Relaxed structures: amorphous In18Ge16Se55Te11

A learned potential made each cell by melting and quenching, and DFT then relaxed it at 0 K.

A cell of the glass, with its volume free (16 Ge, 18 In, 55 Se and 11 Te atoms), relaxed in r2SCAN+rVV10:
100
Lattice="14.4561 0 0 0 14.4561 0 0 0 14.4561" pbc="T T T"
Se 2.801 10.234 0.097
Se 3.152 2.361 0.315
In 12.536 10.706 0.259
Se 9.968 11.025 0.636
Se 2.953 6.483 0.8
Se 8.874 0.499 0.885
Te 3.325 12.427 1.236
Se 6.51 3.759 1.345
Te 10.297 4.977 1.711
Ge 6.972 9.229 1.838
Se 12.543 8.636 1.988
Se 13.957 12.071 2.037
Te 13.971 1.677 2.147
Se 7.31 11.609 2.167
Ge 7.805 1.991 2.354
Ge 10.464 9.757 2.56
Te 12.346 13.981 2.612
Se 4.867 9.022 2.934
Ge 5.062 11.397 2.898
Te 8.714 8.025 3.339
Te 14.179 5.468 3.372
Se 6.24 0.622 3.597
Te 9.833 3.082 3.67
Se 1.498 9.181 3.998
In 13.417 10.097 4.159
Se 10.952 11.344 4.305
Se 1.485 12.919 4.559
In 14.222 2.23 4.877
Se 2.459 2.3 4.908
Se 3.78 6.254 4.99
Se 12.77 4.355 5.176
Se 5.052 12.105 5.19
Se 6.556 3.957 5.278
In 1.208 6.851 5.256
Se 11.661 7.935 5.315
Ge 6.822 1.6 5.679
In 2.808 10.736 5.711
In 3.41 14.363 5.74
Se 8.991 0.854 6.183
Te 12.545 0.31 6.43
In 4.054 3.801 6.368
In 10.865 9.951 6.813
In 0.175 12.915 6.823
Se 13.637 10.542 6.885
Ge 4.485 7.118 7.124
Se 6.806 7.519 7.197
Se 5.167 1.201 7.317
Se 8.427 10.767 7.397
In 7.504 5.065 7.531
In 12.332 6.68 7.494
Te 10.371 4.657 7.584
Se 0.456 6.375 7.705
Se 3.46 9.187 7.785
Se 2.608 12.975 7.908
Se 14.359 3.057 8.38
Se 4.043 5.243 8.538
In 8.776 1.225 8.756
Ge 12.926 1.276 8.861
Se 11.719 8.738 9.16
In 0.69 8.911 9.257
Ge 8.922 11.96 9.312
Se 11.217 12.574 9.258
Se 7.307 3.284 9.475
Se 7.451 13.7 9.805
Se 14.114 13.932 10.009
Se 11.001 1.739 10.159
In 9.746 4.446 10.351
In 3.221 13.31 10.548
In 0.068 4.016 10.746
Se 3.008 1.44 10.868
Se 12.38 5.528 10.85
Se 8.155 6.637 10.872
Se 1.669 11.276 10.961
In 10.069 8.372 11.139
Se 3.817 8.289 11.422
Se 9.058 10.888 11.592
Ge 11.241 12.015 11.571
Se 2.286 4.87 11.707
Se 5.179 12.072 11.786
Ge 3.494 10.483 12.233
Se 13.035 10.661 12.158
Ge 13.639 14.411 12.284
Se 5.679 4.891 12.466
Se 6.288 1.233 12.57
Se 0.343 8.067 12.582
Se 9.07 3.293 12.677
Se 14.108 2.281 12.783
Ge 12.874 6.682 12.887
Ge 1.979 1.373 12.965
Se 11.444 13.886 13.079
Ge 8.049 5.653 13.317
Ge 1.433 6.133 13.518
In 4.778 7.243 13.592
Se 10.88 7.683 13.557
Se 1.052 13.705 13.592
Ge 5.337 2.947 13.893
Se 6.913 8.688 13.993
Te 11.159 3.314 14.168
Te 6.771 13.9 14.338
Se 13.895 5.212 14.454

A cell of the glass, with its volume free (16 Ge, 18 In, 55 Se and 11 Te atoms), relaxed in r2SCAN+rVV10:
100
Lattice="14.2446 0 0 0 14.2446 0 0 0 14.2446" pbc="T T T"
Se 13.671 6.158 0.042
In 1.259 10.465 0.011
Se 13.445 2.387 0.373
In 9.649 3.509 0.444
Se 12.854 9.71 0.457
Se 6.187 14.241 0.684
In 5.576 4.81 0.895
In 9.229 7.156 0.949
Se 2.79 4.148 1.42
Se 7.294 12.296 1.391
In 3.751 13.333 1.44
Ge 13.859 7.934 1.653
Se 1.945 8.386 1.7
Se 1.067 12.529 1.744
In 11.676 1.004 2.038
Se 9.197 1.574 2.07
Se 10.828 5.157 2.136
Se 5.184 8.041 2.773
Se 11.144 11.259 2.752
Se 3.382 1.094 3.239
Te 14.164 1.225 3.411
Se 8.97 7.857 3.465
Se 4.507 11.733 3.497
Te 7.062 9.569 3.616
Te 6.275 4.245 3.716
Se 12.746 7.469 3.688
Te 13.711 3.978 3.775
Te 9.238 12.446 4.147
In 9.128 4.907 4.168
Se 2.613 6.234 4.341
Ge 12.218 9.775 4.312
Ge 5 6.444 4.546
Ge 4.674 13.849 4.505
Se 0.314 10.072 4.598
Se 6.886 0.377 4.797
Te 0.8 12.514 4.862
Se 9.766 2.669 5.54
Ge 1.398 4.548 5.522
Se 10.722 6.196 5.998
Se 3.185 9.627 6.296
Se 10.917 9.693 6.329
In 12.118 3.806 6.414
Te 10.802 12.234 6.469
Se 2.747 3 6.605
Se 6.102 7.034 6.566
Se 13.106 1.265 6.752
Se 3.929 13.774 6.844
Se 14.159 5.705 6.996
In 6.113 0.966 7.302
Ge 5.224 9.167 7.29
Te 7.103 10.984 7.279
Se 0.398 12.589 7.434
Se 6.193 3.621 7.505
In 1.525 0.828 7.563
In 8.931 3.099 8.08
Te 9.386 6.017 8.145
Se 8.491 0.325 8.29
In 2.263 10.878 8.392
Ge 0.867 4.495 9.017
Te 2.944 6.414 8.952
Ge 12.819 1.439 9.141
Se 0.133 9.508 9.11
Se 11.595 3.469 9.205
In 11.552 8.159 9.261
Se 4.828 9.091 9.68
Ge 6.855 10.402 9.799
Ge 5.941 3.564 9.945
Se 3.554 12.691 9.865
Se 0.74 1.254 10.054
Se 8.368 8.549 10.127
Se 5.02 1.342 10.156
Ge 1.043 7.684 10.232
Se 11.536 13.893 10.193
Se 13.59 6.057 10.501
In 7.478 0.532 10.65
Se 8.198 3.423 10.685
In 4.36 5.304 11.249
Se 6.711 12.12 11.417
Se 2.023 4.182 12.038
Ge 2.727 12.511 12.002
Se 10.637 10.902 12.133
Se 0.404 12.115 12.111
Ge 9.344 8.944 12.245
Ge 10.989 0.552 12.322
Se 1.929 8.458 12.278
Te 11.822 3.071 12.672
Ge 13.05 8.084 12.653
Se 10.691 7.048 12.782
Se 8.691 0.48 12.962
Se 2.577 0.561 13.381
Se 5.511 2.808 13.408
Se 4.776 6.757 13.443
In 8.548 11.906 13.406
Se 3.843 11.261 13.65
Ge 3.203 2.916 13.652
Se 7.925 5.265 13.87
In 2.169 6.32 14
Se 7.791 9.148 13.988
In 0.102 14.043 14.059
Se 11.739 13.43 14.188

A cell of the glass, with its volume free (16 Ge, 18 In, 55 Se and 11 Te atoms), relaxed in r2SCAN+rVV10:
100
Lattice="14.2948 0 0 0 14.2948 0 0 0 14.2948" pbc="T T T"
Se 3.091 6.712 0.021
Ge 6.382 2.443 0.431
Se 9.729 6.821 0.447
Ge 10.538 9.047 0.47
In 2.843 1.774 0.631
Ge 12.972 2.475 0.563
Se 4.602 4.038 0.72
Ge 7.023 13.572 0.781
Te 8.592 10.779 0.905
In 9.723 2.817 0.959
Se 0.78 3.581 1.226
Se 2.364 13.396 1.377
Ge 0.616 11.805 1.623
In 4.171 10.627 1.718
Se 12.308 9.327 2.038
Se 7.584 1.385 2.201
Se 5.697 8.538 2.227
Se 11.8 1.548 2.444
Se 1.704 9.788 2.373
Ge 10.402 6.275 2.663
Te 5.686 12.556 3.046
Se 13.399 12.75 3.147
Ge 4.203 4.095 3.173
Se 9.296 4.263 3.2
Se 3.646 1.807 3.308
Se 12.629 5.979 3.333
Se 9.656 12.266 3.312
Se 2.436 5.708 3.505
Ge 11.668 11.115 3.509
In 7.434 10.271 3.567
Se 9.011 7.891 3.776
In 11.85 3.613 4.129
Se 6.089 5.088 4.121
In 4.56 7.213 4.161
Se 0.121 2.801 5.206
Te 2.88 12.908 5.442
In 2.276 1.339 5.845
Se 0.373 7.605 5.797
Ge 9.817 8.659 5.866
Se 4.008 9.117 5.86
Se 10.587 0.654 6.003
Te 11.879 10.263 5.955
Se 6.47 14.108 6.028
In 1.442 5.094 6.174
Se 7.795 9.936 6.215
Se 3.687 3.573 6.411
Te 0.594 11.719 6.5
Se 10.918 2.993 6.556
Ge 8.67 13.085 6.611
Se 10.24 6.572 6.908
Se 6.537 6.606 7.439
In 12.716 6.953 7.556
Se 7.375 3.033 7.678
Ge 1.32 8.994 7.748
In 13.37 2.364 7.842
Ge 4.605 7.989 7.83
Ge 6.597 0.799 8.165
Te 11.84 14.052 8.225
Se 14.15 4.877 8.359
Se 1.512 1.42 8.461
In 5.053 4.531 8.462
Se 2.899 6.491 8.497
In 1.016 13.229 8.796
Se 13.388 8.984 9.053
Se 8.296 13.746 9.08
Se 9.695 9.431 9.326
In 7.483 8.103 9.47
Te 8.879 3.727 9.638
Te 4.978 12.438 9.611
Se 4.819 0.796 9.693
Se 5.168 9.31 9.72
In 10.284 1.316 10.238
Se 2.613 11.826 10.311
Se 13.344 13.106 10.548
Se 11.635 6.045 10.614
Se 12.758 2.566 10.751
Ge 10.218 7.881 11.059
Te 5.318 4.572 11.212
In 13.889 7.172 11.253
Se 1.829 8.597 11.256
In 3.225 6.362 11.431
Se 8.214 6.729 11.55
Se 1.028 4.761 11.718
Ge 13.938 0.807 11.76
Te 7.569 11.747 11.796
Se 2.054 0.981 12.207
Te 10.21 12.507 12.318
Se 11.369 9.427 12.559
Se 9.433 0.638 12.65
In 2.281 12.649 13.003
Se 7.477 9.6 13.184
Se 3.962 10.614 13.431
Se 7.937 3.584 13.462
Se 14.289 11.298 13.648
Se 5.163 0.57 13.805
Se 13.153 0.304 13.937
Se 11.657 4.085 13.907
In 1.645 9.016 13.91
Ge 1.053 5.522 13.956
Se 13.719 7.236 14.063

A cell of the glass, with its volume free (16 Ge, 18 In, 55 Se and 11 Te atoms), relaxed in r2SCAN+rVV10:
100
Lattice="14.5476 0 0 0 14.5476 0 0 0 14.5476" pbc="T T T"
Se 3.218 6.161 0.499
Se 10.463 3.092 0.575
In 9.071 5.221 0.576
Se 6.453 5.181 0.686
In 9.299 8.702 0.852
Ge 0.333 14.384 0.877
Se 0.918 2.132 1.168
Se 3.505 9.748 1.197
Se 10.953 10.632 1.413
Ge 4.249 13.695 1.699
Te 12.556 14.075 1.941
Se 12.007 4.247 2.038
Se 7.145 9.858 2.023
Se 4.985 1.351 2.346
Se 1.948 13.362 2.424
Se 8.841 14.131 2.51
Se 9.61 6.775 2.681
In 13.168 2.119 2.78
Te 1.962 8.558 2.823
In 9.014 11.558 2.853
In 2.247 1.553 3.454
Se 5.22 12.479 3.512
Te 12.255 9.094 3.724
Te 0.038 10.522 3.722
Se 2.99 4.104 3.844
In 7.457 7.921 3.785
Se 13.98 5.892 3.856
Ge 5.417 0.125 4.429
Se 5.226 6.704 4.473
Ge 9.17 14.188 4.81
Se 0.028 2.141 5.043
Ge 0.894 4.428 4.967
Se 9.366 4.066 5.212
In 3.643 8.765 5.291
Se 11.199 0.695 5.456
Se 9.327 11.862 5.515
Se 3.501 0.693 5.717
Se 13.928 12.788 5.828
Se 7.249 0.596 5.854
Te 13.01 7.338 5.92
Se 5.586 10.396 5.956
Se 8.594 8.021 6.132
In 10.495 6.035 6.496
In 3.602 3.481 6.555
Ge 10.493 2.631 6.709
In 11.74 11.764 6.729
In 6.546 6.516 6.841
Se 1.632 5.216 7.019
Te 1.69 8.819 7.259
In 1.199 11.546 7.29
Te 6.304 3.76 7.373
Se 12.406 3.873 7.402
Se 11.674 9.353 7.791
Se 3.361 12.881 8.018
Ge 5.75 9.707 8.209
Se 9.468 1.957 8.722
Se 5.138 7.501 8.738
Se 13.797 0.659 8.837
Se 3.041 2.147 8.878
Se 7.952 10.179 8.911
Se 10.742 12.828 8.903
Se 9.547 6.185 8.992
Se 6.646 14.498 9.125
In 10.86 3.953 9.609
Te 4.072 11.158 9.751
Se 14.517 11.497 9.761
Ge 12.831 13.29 9.763
Ge 12.875 9.713 9.857
Se 13.694 7.486 10.019
In 5.231 3.537 10.061
In 6.871 12.131 10.15
Te 1.38 3.555 10.347
Ge 0.165 1.367 10.917
Ge 11.071 7.072 10.939
Te 5.138 0.635 11.04
Se 3.998 5.568 11.298
Se 7.452 4.169 11.547
Se 1.718 14.244 11.6
Se 11.675 4.851 11.832
Se 11.732 10.51 11.789
Se 2.254 8.416 11.962
Te 12.337 13.581 12.392
Se 12.964 1.569 12.515
In 0.059 7.158 12.535
Se 7.866 12.306 12.534
In 6.528 6.372 12.763
Se 0.49 4.576 12.976
Se 5.718 8.799 13.063
Ge 6.524 14.129 13.079
Ge 2.874 4.666 13.207
Ge 0.363 13.227 13.225
Se 9.189 7.189 13.287
Se 0.972 11.007 13.335
Se 3.742 2.497 13.675
In 6.288 3.079 13.687
Ge 3.576 8.207 13.878
Ge 13.153 10.399 13.943
Se 4.468 13.106 14.022
Se 7.788 1.087 14.318
Se 13.233 8.024 14.483

A cell of the glass, with its volume free (16 Ge, 18 In, 55 Se and 11 Te atoms), relaxed in r2SCAN+rVV10:
100
Lattice="14.4777 0 0 0 14.4777 0 0 0 14.4777" pbc="T T T"
Se 14.462 9.182 0.057
Ge 9.012 0.743 0.219
Se 11.337 0.676 0.22
Se 7.782 13.146 0.15
Se 5.142 1.203 0.407
Te 8.256 5.166 0.419
In 2.204 7.869 0.529
In 11.767 12.674 0.618
Se 14.298 13.028 0.766
Se 1.213 5.476 1.067
Se 4.653 4.404 1.276
Se 11.438 7.593 1.353
Te 4.202 13.216 1.515
Se 7.533 9.119 1.623
In 0.552 10.956 2.027
In 13.111 5.575 2.074
Te 1.981 0.97 2.31
Se 8.138 1.52 2.289
Se 3.16 10.777 2.312
Se 14.339 2.569 2.398
Ge 4.66 2.293 2.695
Ge 3.059 5.323 2.684
Se 10.434 11.851 2.799
In 9.595 6.311 2.944
Se 3.316 7.705 2.969
Te 11.112 3.889 3.23
In 5.944 8.045 3.347
In 8.726 13.824 3.617
Se 13.691 9.948 4.032
Ge 5.061 14.03 4.094
Te 6.989 5.593 4.177
Ge 12.229 11.703 4.403
Se 6.839 12.346 4.372
Se 14.047 6.277 4.527
In 0.399 3.751 4.658
Se 2.98 4.167 4.72
Se 13.098 13.86 4.904
In 3.415 10.571 4.986
Se 10.366 7.783 5.123
Se 3.255 13.058 5.45
Se 5.822 9.472 5.542
In 11.81 5.501 5.774
Se 9.752 0.632 5.883
Se 2.081 8.569 6.264
In 8.356 6.639 6.409
Se 10.853 11.348 6.37
Se 6.183 1.453 6.625
Se 13.345 2.826 6.592
Ge 11.5 13.632 6.644
Se 2.219 1.496 6.683
Se 9.582 4.323 6.83
In 4.537 7.802 7.133
Ge 7.992 0.389 7.603
Se 5.195 5.359 7.736
Se 0.586 12.127 7.996
Ge 0.731 2.62 8.086
Se 7.872 12.604 8.242
In 4.202 0.866 8.277
Se 12.348 6.657 8.341
In 1.889 9.97 8.477
Se 7.718 7.994 8.558
Se 12.129 14.186 8.822
Se 1.259 4.817 8.9
Se 4.467 9.617 9.104
Se 9.046 1.818 9.199
In 10.349 5.05 9.222
Te 11.394 10.187 9.179
Se 4.037 12.902 9.232
Ge 13.205 12.097 9.434
Ge 6.569 6.14 9.537
Ge 13.554 5.153 9.783
Se 0.365 1.286 10.027
Ge 6.244 12.756 9.998
Se 4.133 2.695 10.122
Se 12.089 3.362 10.157
Se 1.038 8.589 10.607
Se 8.214 4.906 10.727
In 3.644 8.115 11.05
Ge 8.546 0.738 11.225
Ge 2.294 1.881 11.263
Se 6.295 0.154 11.391
Se 6.95 10.857 11.362
Se 10.035 13.386 11.402
Se 5.173 6.116 11.464
Se 10.046 7.312 11.483
Te 11.846 9.168 11.779
Se 13.538 12.376 11.762
Te 13.995 6.218 12.218
In 0.833 10.609 12.441
Ge 8.566 12.066 12.65
Se 2.315 14.357 12.616
Se 3.178 11.55 12.899
Se 8.557 2.344 12.975
Se 2.041 3.36 13.127
Se 12.703 4.504 13.635
Te 4.205 9.275 13.568
In 10.633 6.103 13.764
Te 10.242 10.438 13.86
Te 6.916 7.503 14.199
Ge 2.823 1.453 14.32

A cell of the glass, with its volume free (16 Ge, 18 In, 55 Se and 11 Te atoms), relaxed in r2SCAN+rVV10:
100
Lattice="14.4561 0 0 0 14.4561 0 0 0 14.4561" pbc="T T T"
Se 4.26 6.432 0.042
Ge 5.713 3.195 0.084
Te 6.624 5.61 0.608
Ge 2.957 12.641 0.6
In 12.721 11.256 0.747
Se 7.482 1.736 0.759
Se 13.59 13.748 1.129
In 0.02 3.152 1.23
Se 3.987 10.607 1.188
Se 0.167 9.651 1.514
Se 4.053 2.897 1.75
Se 1.113 5.419 1.913
Se 9.846 4.802 1.971
Ge 3.458 5.219 1.952
Se 10.516 10.588 2.072
Se 7.39 11.745 2.568
Te 1.729 13.677 2.646
Ge 5.076 11.589 3.034
Se 12.2 7.044 3.146
Se 8.15 8.092 3.23
Te 9.266 0.572 3.384
Te 13.037 2.079 3.352
Ge 13.856 8.777 3.522
Se 4.247 13.703 3.632
Ge 9.312 3.228 3.652
Se 4.05 6.185 4.019
Ge 10.579 9.006 4.146
Ge 7.504 10.175 4.339
Se 7.047 3.6 4.396
In 6.581 6.272 4.403
Se 1.237 7.693 4.501
Se 5.208 10.077 4.899
Te 2.943 2.197 5.03
Se 12.94 10.493 4.952
In 0.245 2.503 5.517
Te 10.892 14.41 5.459
In 12.065 5.976 5.577
Se 10.529 3.757 5.746
Se 9.166 10.95 5.827
Te 6.614 14.308 5.757
Se 2.082 11.278 6.218
Ge 1.723 8.974 6.422
Se 14.18 4.895 6.697
In 8.128 4.164 6.865
Se 7.377 6.677 6.907
Se 10.887 7.81 7.05
Ge 12.605 9.439 7.104
Se 3.628 7.871 7.192
Te 8.877 0.263 7.399
Se 14.048 0.991 7.591
Te 3.86 2.374 7.615
Se 3.501 4.933 7.716
In 4.14 11.137 7.87
Se 0.007 8.182 7.975
In 7.843 11.791 8.009
Se 6.297 9.663 8.1
Se 5.624 13.459 8.068
Se 12.451 11.234 8.602
In 13.213 3.465 8.7
In 5.796 5.605 8.854
Se 7.046 3.312 9.015
In 1.633 1.42 9.235
Se 11.081 2.296 9.744
In 3.187 8.097 9.818
Ge 10.034 4.673 9.944
In 0.027 10.14 9.89
Se 2.629 10.655 10.101
Se 8.761 7.381 10.176
Se 9.138 11.487 10.308
Se 1.537 6.246 10.395
Se 12.201 5.639 10.575
Se 0.478 3.246 10.664
In 7.038 9.422 10.746
Se 3.13 14.312 10.718
Se 5.351 7.181 10.94
Ge 11.303 7.933 11.094
Se 7.614 0.574 11.273
Se 5.478 11.605 11.293
Se 13.462 13.932 11.464
Ge 7.508 12.66 11.601
In 12.77 1.983 11.788
Se 8.834 4.096 12.188
Se 4.776 2.966 12.363
Te 13.82 9.052 12.387
Ge 3.511 0.979 12.741
In 8.453 6.7 12.706
Te 1.248 7.012 12.786
Se 11.546 11.256 12.882
Se 1.562 11.967 13.29
Ge 8.519 0.45 13.454
Se 7.423 9.056 13.503
Ge 0.189 13.871 13.456
Se 12.976 3.952 13.613
Se 10.9 7.211 13.621
Se 1.332 1.554 13.705
Se 10.778 0.955 13.896
Se 8.136 12.627 13.902
In 9.911 9.635 14.103
In 10.433 3.538 14.206
Se 4.702 14.09 14.256
